Relaxed structures: GaAs0.75P0.25/Al0.25Ga0.75As0.25P0.75 on GaAs(001)

Each layer is strained to the substrate's lattice, and an alloy is one quasirandom cell.

A superlattice of the two layers (Al7As26Ga41P22), relaxed in r2SCAN:
96
Lattice="7.9917 0 0 0 7.9917 0 0 0 32.6844" pbc="T T T"
Ga 4.007 0.001 0.727
Ga 7.962 4.009 0.717
Ga 7.981 7.981 0.678
Ga 4.031 3.996 0.768
As 1.993 4.005 2.124
P 6.004 4.008 2.087
As 1.991 7.981 2.106
As 6.003 7.983 2.105
Ga 6.001 2.049 3.431
Ga 1.991 1.996 3.501
Ga 5.962 5.947 3.473
Ga 2.039 5.994 3.541
As 4.022 2.004 4.859
As 7.966 2.005 4.877
P 4.025 5.985 4.861
As 7.971 5.987 4.875
Ga 4.045 4.039 6.232
Ga 4.054 7.947 6.221
Ga 7.942 3.999 6.278
Ga 7.934 7.989 6.268
As 2.007 4.003 7.605
P 5.984 4.003 7.611
As 2.007 7.984 7.605
P 5.984 7.984 7.609
Ga 5.986 1.997 8.92
Ga 5.993 5.995 8.93
Ga 2.005 2.005 9.002
Ga 1.998 5.987 9.013
As 4.021 2.005 10.371
As 7.967 2.006 10.374
As 4.02 5.988 10.373
As 7.966 5.987 10.375
Ga 4.005 0.001 11.756
Ga 4.055 3.996 11.787
Ga 7.932 4.004 11.805
Ga 7.983 7.986 11.771
As 2.009 4.004 13.138
P 5.981 4.005 13.176
As 2.009 7.985 13.165
As 5.983 7.986 13.169
Ga 2.005 2.016 14.541
Ga 5.986 2.04 14.512
Ga 5.942 5.955 14.55
Ga 2.051 5.976 14.577
As 4.003 2.005 15.946
As 7.984 2.005 15.919
P 4.005 5.983 15.942
As 7.984 5.987 15.912
Ga 4.038 4.039 17.32
Ga 7.95 4.002 17.317
Al 3.962 7.945 17.304
Al 0.033 7.986 17.307
As 1.989 4.002 18.678
P 6.005 4.005 18.677
P 1.989 7.982 18.656
As 6.001 7.983 18.665
Al 1.955 1.951 20.018
Ga 6.034 2.039 20.025
Ga 1.948 6.035 20.036
Ga 6.044 5.953 20.038
P 0 1.997 21.376
As 3.993 1.998 21.379
P -0.001 5.995 21.394
As 3.996 5.994 21.385
Ga 7.983 0.001 22.711
Ga 0.006 3.995 22.709
Ga 4.003 0 22.778
Ga 3.989 3.996 22.776
P 6.006 3.996 24.049
P 1.984 0.001 24.056
P 6.006 0 24.052
P 1.984 3.995 24.053
Al 1.993 2.007 25.36
Ga 6 1.993 25.359
Ga 1.992 5.984 25.357
Ga 6 5.998 25.358
P 0 1.998 26.665
P 3.996 1.998 26.671
P -0.001 5.995 26.668
P 3.996 5.995 26.673
Al 0.04 0 27.968
Al 3.953 0.001 27.992
Ga 4.04 3.997 27.987
Ga 7.952 3.998 27.959
P 1.981 0 29.343
As 6.007 0 29.325
As 1.983 3.991 29.332
P 6.014 3.994 29.328
Al 1.942 1.963 30.7
Ga 6.047 2.039 30.688
Ga 1.948 6.021 30.692
Ga 6.044 5.951 30.68
As 4 2.011 32.037
As 4.002 5.983 32.038
P 7.985 5.985 32.046
P 7.985 2.008 32.065
